Relaxed surfaces of NiO4Ba3 (Cmcm)

Miller indices refer to the conventional cell with roughly a = 4.0 Å, b = 38.8 Å, c = 3.9 Å. A slab's termination, or an adsorbate's site, needn't be the most stable one. Unless it was free, the lattice is the bulk crystal's, which may come from another functional.

A (010) slab with H added as an adsorbate (24 Ba, 1 H, 8 Ni and 32 O atoms), relaxed in RPBE with the first 32 atoms held:
65
Lattice="0 8.1257 0 -7.8479 -4.0629 0 0 0 32.6695" pbc="T T F"
Ba -4.905 -2.031 6.67
Ba -4.905 2.031 6.67
Ba -0.981 2.031 6.67
Ba -0.981 6.094 6.67
O -6.867 0 6.799
O -2.943 0 6.799
O -6.867 4.063 6.799
O -2.943 4.063 6.799
O -4.905 -2.031 9.322
O -4.905 2.031 9.322
O -0.981 2.031 9.322
O -0.981 6.094 9.322
Ba -6.867 0 9.397
Ba -2.943 0 9.397
Ba -6.867 4.063 9.397
Ba -2.943 4.063 9.397
O -6.867 0 12.143
O -2.943 0 12.143
O -6.867 4.063 12.143
O -2.943 4.063 12.143
Ba -4.905 -2.031 12.324
Ba -4.905 2.031 12.324
Ba -0.981 2.031 12.324
Ba -0.981 6.094 12.324
Ni -6.867 0 14.03
Ni -2.943 0 14.03
Ni -6.867 4.063 14.03
Ni -2.943 4.063 14.03
O -4.905 0 14.252
O -0.981 0 14.252
O -4.905 4.063 14.252
O -0.981 4.063 14.252
O -6.867 0 15.923
O -2.943 0 15.923
O -6.868 4.063 15.926
O -2.942 4.063 15.926
Ni -4.905 0 16.139
Ni -0.979 0 16.14
Ni -4.905 4.063 16.144
Ni -0.983 4.063 16.14
Ba -6.872 -2.023 17.692
Ba -6.872 2.023 17.692
Ba -2.938 2.023 17.692
Ba -2.938 6.103 17.692
O -4.905 0 18.069
O -0.98 0 18.072
O -4.905 4.063 18.092
O -0.982 4.063 18.072
Ba -4.905 4.063 20.616
Ba -4.905 0 20.73
Ba -0.938 0 20.719
Ba -1.024 4.063 20.719
O -6.837 -2.087 21.027
O -6.837 2.087 21.027
O -2.973 2.087 21.027
O -2.973 6.039 21.027
O -4.905 0 23.428
O -1.084 0 23.432
O -0.878 4.063 23.432
Ba -6.928 -1.918 23.534
Ba -6.928 1.918 23.534
Ba -2.882 1.918 23.534
Ba -2.882 6.208 23.534
O -4.905 4.063 24.093
H -4.905 4.063 25.065

A (010) slab (24 Ba, 8 Ni and 32 O atoms), relaxed in RPBE with the first 32 atoms held:
64
Lattice="0 8.1257 0 -7.8479 -4.0629 0 0 0 32.6695" pbc="T T F"
Ba -4.905 -2.031 6.67
Ba -4.905 2.031 6.67
Ba -0.981 2.031 6.67
Ba -0.981 6.094 6.67
O -6.867 0 6.799
O -2.943 0 6.799
O -6.867 4.063 6.799
O -2.943 4.063 6.799
O -4.905 -2.031 9.322
O -4.905 2.031 9.322
O -0.981 2.031 9.322
O -0.981 6.094 9.322
Ba -6.867 0 9.397
Ba -2.943 0 9.397
Ba -6.867 4.063 9.397
Ba -2.943 4.063 9.397
O -6.867 0 12.143
O -2.943 0 12.143
O -6.867 4.063 12.143
O -2.943 4.063 12.143
Ba -4.905 -2.031 12.324
Ba -4.905 2.031 12.324
Ba -0.981 2.031 12.324
Ba -0.981 6.094 12.324
Ni -6.867 0 14.03
Ni -2.943 0 14.03
Ni -6.867 4.063 14.03
Ni -2.943 4.063 14.03
O -4.905 0 14.252
O -0.981 0 14.252
O -4.905 4.063 14.252
O -0.981 4.063 14.252
O -6.867 0 15.917
O -2.943 0 15.917
O -6.867 4.063 15.918
O -2.943 4.063 15.918
Ni -4.905 0 16.139
Ni -0.981 0 16.139
Ni -4.905 4.063 16.139
Ni -0.981 4.063 16.139
Ba -6.867 -2.032 17.847
Ba -6.867 2.032 17.847
Ba -2.943 2.032 17.847
Ba -2.943 6.094 17.847
O -4.905 0 18.026
O -0.981 0 18.026
O -4.905 4.063 18.026
O -0.981 4.063 18.026
O -6.867 -2.031 20.845
Ba -4.905 0 20.767
Ba -0.982 0 20.767
O -6.867 2.031 20.845
O -2.943 2.031 20.845
Ba -4.905 4.063 20.771
Ba -0.98 4.063 20.767
O -2.943 6.095 20.845
O -4.905 0 23.362
O -0.985 0 23.363
O -4.905 4.063 23.362
O -0.977 4.063 23.363
Ba -6.868 -2.03 23.495
Ba -6.868 2.03 23.495
Ba -2.942 2.03 23.495
Ba -2.942 6.096 23.495
